Relaxed structures: Fd-3m Si(111) on Fddd Ag2SO4(001)

7 cells of Si(111) on 3 of Ag2SO4(001), with [12-3] along [310]; the film is strained by −0.1% and −1.6% in the plane and +0.5% along its normal. The learned potential PET-MAD placed the film on the substrate, for up to three pairs of terminations. DFT then relaxed up to 6 Å on each side of the interface, with the rest of the substrate held and the rest of the film rigid, and the same atoms of each slab alone.

The interface (Ag36H7O72S18Si112), relaxed in r2SCAN+rVV10:
245
Lattice="-8.6615 -5.0776 0 8.6615 -5.0776 0 0 0 57.6" pbc="T T F"
O 2.289 -8.506 6.915
O -5.182 -6.733 6.917
O 0.593 -6.733 6.917
O -0.598 -3.429 6.915
O 5.176 -3.429 6.915
O -2.294 -1.655 6.917
S -4.33 -7.616 7.746
S 1.445 -7.616 7.746
S -1.443 -2.538 7.746
Ag -7.146 -5.847 7.839
Ag -1.372 -5.847 7.839
Ag 4.402 -5.847 7.839
Ag -4.394 -4.269 7.845
Ag 1.38 -4.269 7.845
Ag 7.154 -4.269 7.845
O 0.577 -8.482 8.62
O -3.454 -6.748 8.608
O 2.321 -6.748 8.608
O -2.311 -3.404 8.62
O 3.464 -3.404 8.62
O -0.567 -1.671 8.608
O -6.628 -5.943 10.207
O -0.854 -5.943 10.207
O 4.92 -5.943 10.207
O -4.922 -4.21 10.207
O 0.853 -4.21 10.207
O 6.627 -4.21 10.207
Ag 0.043 -8.341 10.991
Ag -2.936 -6.881 10.984
Ag 2.838 -6.881 10.984
Ag -2.844 -3.263 10.991
Ag 2.93 -3.263 10.991
Ag -0.049 -1.803 10.984
S -5.774 -5.077 11.06
S 0 -5.077 11.06
S 5.774 -5.077 11.06
O -4.93 -5.945 11.921
O 0.844 -5.945 11.921
O 6.618 -5.945 11.921
O -6.618 -4.21 11.921
O -0.844 -4.21 11.921
O 4.93 -4.21 11.921
O -0.599 -8.484 13.358
O -2.288 -6.749 13.358
O 3.487 -6.749 13.358
O -3.487 -3.407 13.358
O 2.288 -3.407 13.358
O 0.6 -1.671 13.358
S -1.444 -7.616 14.216
Ag -4.331 -5.776 14.216
Ag 1.444 -5.776 14.216
Ag 7.218 -5.776 14.216
Ag -7.218 -4.38 14.216
Ag -1.444 -4.38 14.216
Ag 4.331 -4.38 14.216
S -4.331 -2.539 14.216
S 1.444 -2.539 14.216
O -2.288 -8.484 15.075
O -0.599 -6.749 15.075
O 5.175 -6.749 15.075
O -5.175 -3.407 15.075
O 0.6 -3.407 15.075
O 2.288 -1.671 15.075
O 0.844 -9.287 16.512
O -3.731 -5.945 16.512
O 2.043 -5.945 16.512
O -2.043 -4.21 16.512
O 3.731 -4.21 16.512
O -0.844 -0.868 16.512
Ag -2.887 -8.314 17.37
Ag 2.887 -8.314 17.37
Ag 0 -6.918 17.37
S -2.887 -5.078 17.37
S 2.887 -5.078 17.37
Ag 0 -3.237 17.37
Ag -2.887 -1.841 17.37
Ag 2.887 -1.841 17.37
S 0 0 17.37
O -0.844 -9.287 18.229
O -2.043 -5.945 18.229
O 3.731 -5.945 18.229
O -3.731 -4.21 18.229
O 2.043 -4.21 18.229
O 0.844 -0.868 18.229
O 5.318 -3.312 19.602
O 2.064 -8.608 19.699
O -5.009 -6.622 19.721
O -0.664 -3.28 19.68
O 0.27 -6.983 19.82
O -2.566 -1.767 19.758
Ag 1.252 -4.701 20.356
Ag 3.993 -6.046 20.548
Ag -4.503 -4.285 20.524
S 4.379 -2.59 20.494
Ag 1.276 -1.012 20.49
S 1.156 -7.878 20.629
Ag 7 -4.515 20.601
S -1.621 -2.588 20.579
Ag -1.61 -5.834 20.697
O 3.42 -3.568 21.054
O 0.369 -8.838 21.435
O -2.382 -3.597 21.364
O 1.96 -7.031 21.549
O -0.886 -1.667 21.492
O -3.505 -7.017 21.594
O 0.926 -3.808 22.46
O 2.142 -1.317 22.651
O 3.745 -5.831 22.883
O -4.723 -4.797 22.91
O 5.862 -4.652 22.864
O -0.431 -5.683 23.154
Ag 3.096 -3.413 23.377
S 0.065 -4.361 23.5
S -5.844 -5.485 23.57
S 4.989 -5.546 23.612
Ag -0.534 -1.071 23.846
Ag -2.664 -7.057 23.869
Ag 1.968 -7.109 23.914
O -0.972 -3.426 23.924
O 5.622 -6.743 24.11
O -6.732 -4.619 24.291
Ag -0.439 -8.537 24.404
Ag -3.162 -4.069 24.365
O -5.184 -6.43 24.684
O 1.031 -4.486 24.748
O 4.501 -4.691 24.851
Si -1.757 -7.092 26.224
Si -0.479 -0.449 26.221
Si 1.928 -7.656 26.276
Si -5.41 -6.304 26.444
Si 0.771 -4.188 26.451
Si 4.481 -4.873 26.578
Si -2.959 -3.441 26.693
Si 1.113 -1.941 27.072
Si -0.077 -8.482 27.175
Si -3.748 -7.751 27.241
Si 6.204 -6.311 27.202
Si -1.313 -4.978 27.167
Si -5.128 -4.072 27.152
Si 2.395 -5.627 27.293
Si -0.076 -8.502 29.528
Si -1.281 -4.903 29.541
Si -5.049 -4.153 29.533
Si 1.171 -1.98 29.473
Si -3.78 -7.765 29.584
Si 6.135 -6.322 29.558
Si 2.418 -5.586 29.617
Si 4.063 -7.071 30.342
Si -3.373 -5.59 30.336
Si -7.11 -4.9 30.333
Si -0.882 -2.722 30.324
Si 0.348 -6.356 30.362
Si 6.532 -4.154 30.355
Si 2.806 -3.411 30.352
Si 4.05 -7.063 32.697
Si 0.338 -6.338 32.697
Si -3.374 -5.612 32.697
Si -7.086 -4.887 32.697
Si 6.525 -4.162 32.697
Si 2.813 -3.436 32.697
Si -0.899 -2.711 32.697
Si 1.984 -7.796 33.495
Si -1.728 -7.071 33.495
Si -5.44 -6.345 33.495
Si 4.458 -4.895 33.495
Si 0.746 -4.169 33.495
Si -2.966 -3.444 33.495
Si -0.491 -0.542 33.495
Si 1.988 -7.789 35.847
Si -1.724 -7.063 35.847
Si -5.436 -6.338 35.847
Si 4.463 -4.887 35.847
Si 0.751 -4.162 35.847
Si -2.961 -3.436 35.847
Si -0.486 -0.535 35.847
Si -0.078 -8.521 36.645
Si -3.791 -7.796 36.645
Si 6.108 -6.345 36.645
Si 2.396 -5.62 36.645
Si -1.316 -4.895 36.645
Si -5.028 -4.169 36.645
Si 1.159 -1.993 36.645
Si -0.074 -8.514 38.998
Si -3.786 -7.789 38.998
Si 6.113 -6.338 38.998
Si 2.401 -5.612 38.998
Si -1.311 -4.887 38.998
Si -5.023 -4.162 38.998
Si 1.163 -1.986 38.998
Si 4.046 -7.071 39.796
Si 0.334 -6.345 39.796
Si -3.378 -5.62 39.796
Si -7.09 -4.895 39.796
Si 6.521 -4.169 39.796
Si 2.809 -3.444 39.796
Si -0.903 -2.719 39.796
Si 4.05 -7.063 42.148
Si 0.338 -6.338 42.148
Si -3.374 -5.612 42.148
Si -7.086 -4.887 42.148
Si 6.525 -4.162 42.148
Si 2.813 -3.436 42.148
Si -0.899 -2.711 42.148
Si 1.984 -7.796 42.946
Si -1.728 -7.071 42.946
Si -5.44 -6.345 42.946
Si 4.458 -4.895 42.946
Si 0.746 -4.169 42.946
Si -2.966 -3.444 42.946
Si -0.491 -0.542 42.946
Si 1.988 -7.8 45.292
Si -1.724 -7.074 45.292
Si -5.436 -6.349 45.292
Si 4.463 -4.898 45.292
Si 0.751 -4.173 45.292
Si -2.961 -3.448 45.292
Si -0.487 -0.546 45.292
Si -0.08 -8.533 46.084
Si -3.792 -7.807 46.084
Si 6.106 -6.357 46.084
Si 2.394 -5.631 46.084
Si -1.318 -4.906 46.084
Si -5.03 -4.181 46.084
Si 1.157 -2.004 46.084
Si -0.083 -8.534 48.431
Si -3.795 -7.809 48.431
Si 6.104 -6.358 48.431
Si 2.392 -5.633 48.431
Si -1.32 -4.908 48.431
Si -5.032 -4.182 48.431
Si 1.154 -2.006 48.431
Si 4.036 -7.092 49.201
Si 0.324 -6.367 49.201
Si -3.388 -5.641 49.201
Si -7.1 -4.916 49.201
Si 6.511 -4.19 49.201
Si 2.799 -3.465 49.201
Si -0.913 -2.74 49.201
H 4.036 -7.093 50.695
H 0.324 -6.367 50.695
H -3.388 -5.642 50.695
H -7.1 -4.917 50.695
H 6.511 -4.191 50.695
H 2.799 -3.466 50.695
H -0.913 -2.741 50.695

The strained slab of Fd-3m Si(111) alone (H7Si112), relaxed in r2SCAN+rVV10:
119
Lattice="-8.6615 -5.0776 0 8.6615 -5.0776 0 0 0 38.4" pbc="T T F"
Si 2.002 -7.793 7.148
Si -1.71 -7.068 7.143
Si -5.421 -6.342 7.146
Si 4.477 -4.892 7.147
Si 0.765 -4.166 7.147
Si -2.946 -3.442 7.147
Si -0.473 -0.54 7.148
Si -0.066 -8.529 7.774
Si -3.777 -7.803 7.774
Si 6.121 -6.353 7.775
Si 2.41 -5.627 7.774
Si -1.302 -4.903 7.773
Si -5.014 -4.176 7.774
Si 1.173 -2 7.774
Si -0.048 -8.56 10.148
Si -3.761 -7.835 10.148
Si 6.138 -6.384 10.149
Si 2.426 -5.659 10.148
Si -1.286 -4.934 10.147
Si -4.998 -4.208 10.148
Si 1.188 -2.032 10.149
Si 4.069 -7.12 10.932
Si 0.356 -6.394 10.932
Si -3.355 -5.669 10.932
Si -7.068 -4.944 10.932
Si 6.544 -4.218 10.932
Si 2.831 -3.493 10.932
Si -0.881 -2.768 10.932
Si 4.066 -7.121 13.293
Si 0.354 -6.395 13.293
Si -3.359 -5.67 13.293
Si -7.071 -4.944 13.293
Si 6.54 -4.219 13.293
Si 2.828 -3.494 13.293
Si -0.884 -2.768 13.293
Si 1.999 -7.854 14.091
Si -1.713 -7.128 14.091
Si -5.425 -6.403 14.091
Si 4.473 -4.952 14.091
Si 0.762 -4.227 14.091
Si -2.951 -3.501 14.091
Si -0.476 -0.6 14.091
Si 2.003 -7.846 16.443
Si -1.709 -7.121 16.443
Si -5.421 -6.395 16.443
Si 4.478 -4.944 16.443
Si 0.766 -4.219 16.443
Si -2.946 -3.494 16.443
Si -0.471 -0.592 16.443
Si -0.063 -8.579 17.242
Si -3.775 -7.853 17.242
Si 6.123 -6.403 17.242
Si 2.411 -5.677 17.242
Si -1.301 -4.952 17.242
Si -5.013 -4.227 17.242
Si 1.174 -2.05 17.242
Si -0.059 -8.571 19.594
Si -3.771 -7.846 19.594
Si 6.128 -6.395 19.594
Si 2.416 -5.67 19.594
Si -1.296 -4.944 19.594
Si -5.008 -4.219 19.594
Si 1.178 -2.043 19.594
Si 4.061 -7.128 20.392
Si 0.349 -6.403 20.392
Si -3.363 -5.677 20.392
Si -7.075 -4.952 20.392
Si 6.536 -4.227 20.392
Si 2.824 -3.501 20.392
Si -0.888 -2.776 20.392
Si 4.066 -7.121 22.744
Si 0.354 -6.395 22.744
Si -3.359 -5.67 22.744
Si -7.071 -4.944 22.744
Si 6.54 -4.219 22.744
Si 2.828 -3.494 22.744
Si -0.884 -2.768 22.744
Si 1.999 -7.854 23.543
Si -1.713 -7.128 23.543
Si -5.425 -6.403 23.543
Si 4.473 -4.952 23.543
Si 0.762 -4.227 23.543
Si -2.951 -3.501 23.543
Si -0.476 -0.6 23.543
Si 2.003 -7.857 25.888
Si -1.709 -7.132 25.888
Si -5.421 -6.406 25.888
Si 4.478 -4.956 25.888
Si 0.766 -4.23 25.888
Si -2.946 -3.505 25.888
Si -0.471 -0.603 25.888
Si -0.065 -8.59 26.68
Si -3.777 -7.865 26.68
Si 6.122 -6.414 26.68
Si 2.41 -5.689 26.68
Si -1.302 -4.963 26.68
Si -5.015 -4.238 26.68
Si 1.172 -2.062 26.68
Si -0.068 -8.592 29.027
Si -3.78 -7.867 29.027
Si 6.119 -6.416 29.027
Si 2.407 -5.69 29.027
Si -1.305 -4.965 29.027
Si -5.017 -4.24 29.027
Si 1.169 -2.063 29.027
Si 4.051 -7.149 29.797
Si 0.339 -6.424 29.797
Si -3.373 -5.699 29.797
Si -7.085 -4.973 29.797
Si 6.526 -4.248 29.797
Si 2.814 -3.522 29.797
Si -0.898 -2.797 29.797
H 4.051 -7.15 31.291
H 0.339 -6.425 31.291
H -3.373 -5.7 31.291
H -7.085 -4.974 31.291
H 6.526 -4.249 31.291
H 2.814 -3.523 31.291
H -0.898 -2.798 31.291
